Relaxed structures: K on CdZnTe2(110)

The contact is strained to fit the semiconductor's face, in one or more orientations, and the learned potential PET-MAD chose the terminations. DFT then relaxed each cell, with the semiconductor's middle held.

A periodic cell with two interfaces (Cd17K16Te41Zn18), relaxed in r2SCAN:
92
Lattice="4.4678 6.3763 0 -8.9355 6.3763 0 -2.9342 -2.1697 37.2807" pbc="T T T"
Zn -8.935 6.376 1.117
Zn -4.468 6.376 1.117
Zn 0 6.376 1.117
Te -6.702 7.841 1.117
Te -2.234 7.841 1.117
Te 2.234 7.841 1.117
Cd -2.234 3.188 3.351
Te -4.468 4.912 3.351
Te 0 4.912 3.351
Cd -6.702 9.565 3.351
Cd -2.234 9.564 3.351
Te -4.468 11.288 3.351
Te -2.234 1.465 5.585
Zn -8.935 6.376 5.585
Zn -4.468 6.376 5.585
Zn 0 6.376 5.585
Te -6.702 7.841 5.585
Te -2.234 7.841 5.585
Cd -2.149 3.166 7.836
Te -4.496 4.8 7.757
Te 0.041 4.968 7.842
Cd -6.681 9.547 7.804
Cd -2.334 9.485 7.886
Te -4.481 11.313 7.856
Zn 0.041 7.263 9.242
Zn -4.589 6.792 9.391
Zn -8.926 6.394 10.1
Te -6.776 7.934 10.137
Te -2.099 1.728 10.297
Te -2.368 7.805 10.253
K 1.266 4.689 11.512
Te -8.901 5.117 12.442
K -5.628 3.715 12.49
K -1.953 5.019 12.944
Cd -1.384 1.075 13.331
K -5.553 8.308 13.289
Te 0.379 7.279 14.027
Te 0.297 2.81 14.789
Te -4.452 5.704 15.088
K -7.825 5.934 15.622
K -2.742 2.973 16.3
K 1.567 5.427 16.714
K -2.436 7.909 16.698
K -5.329 4.652 18.152
Te -8.581 4.394 18.764
K -6.617 8.347 18.985
Te -4.349 1.603 19.13
K -1.374 4.997 19.739
Cd -2.56 8.659 20.395
Te -4.255 6.466 20.549
K -1.884 -0.113 21.122
Te 0.381 2.923 21.564
K -7.258 5.881 22.063
K -3.271 3.607 22.49
Te -6.447 2.572 23.232
K -5.459 8.834 23.344
Te -9.576 5.72 24.622
K 0.5 4.561 24.681
Zn -1.905 6.807 24.718
Te -5.264 5.886 25.053
Zn -7.405 4.357 25.276
Zn -2.899 4.778 25.549
Cd -0.612 0.892 27.015
Cd -5.222 1.058 27.007
Te -2.882 2.742 27.2
Te -7.453 9.112 27.277
Te -7.453 2.83 27.407
Cd -5.227 7.481 27.382
Zn 1.473 4.184 29.447
Te -9.725 5.725 29.424
Te -0.699 5.751 29.389
Zn -2.879 4.21 29.455
Te -5.149 5.648 29.514
Zn -7.472 4.332 29.554
Cd -5.168 1.018 31.696
Cd -0.7 1.018 31.696
Te -7.402 2.742 31.696
Te -2.934 2.742 31.696
Cd -5.168 7.395 31.696
Te -7.402 9.118 31.696
Zn -7.402 4.207 33.93
Zn -2.934 4.207 33.93
Zn 1.534 4.207 33.93
Te -9.636 5.671 33.93
Te -5.168 5.671 33.93
Te -0.7 5.671 33.93
Cd -5.168 1.018 36.164
Cd -0.7 1.018 36.164
Te -7.402 2.742 36.164
Te -2.934 2.742 36.164
Cd -5.168 7.395 36.164
Te -7.402 9.118 36.164
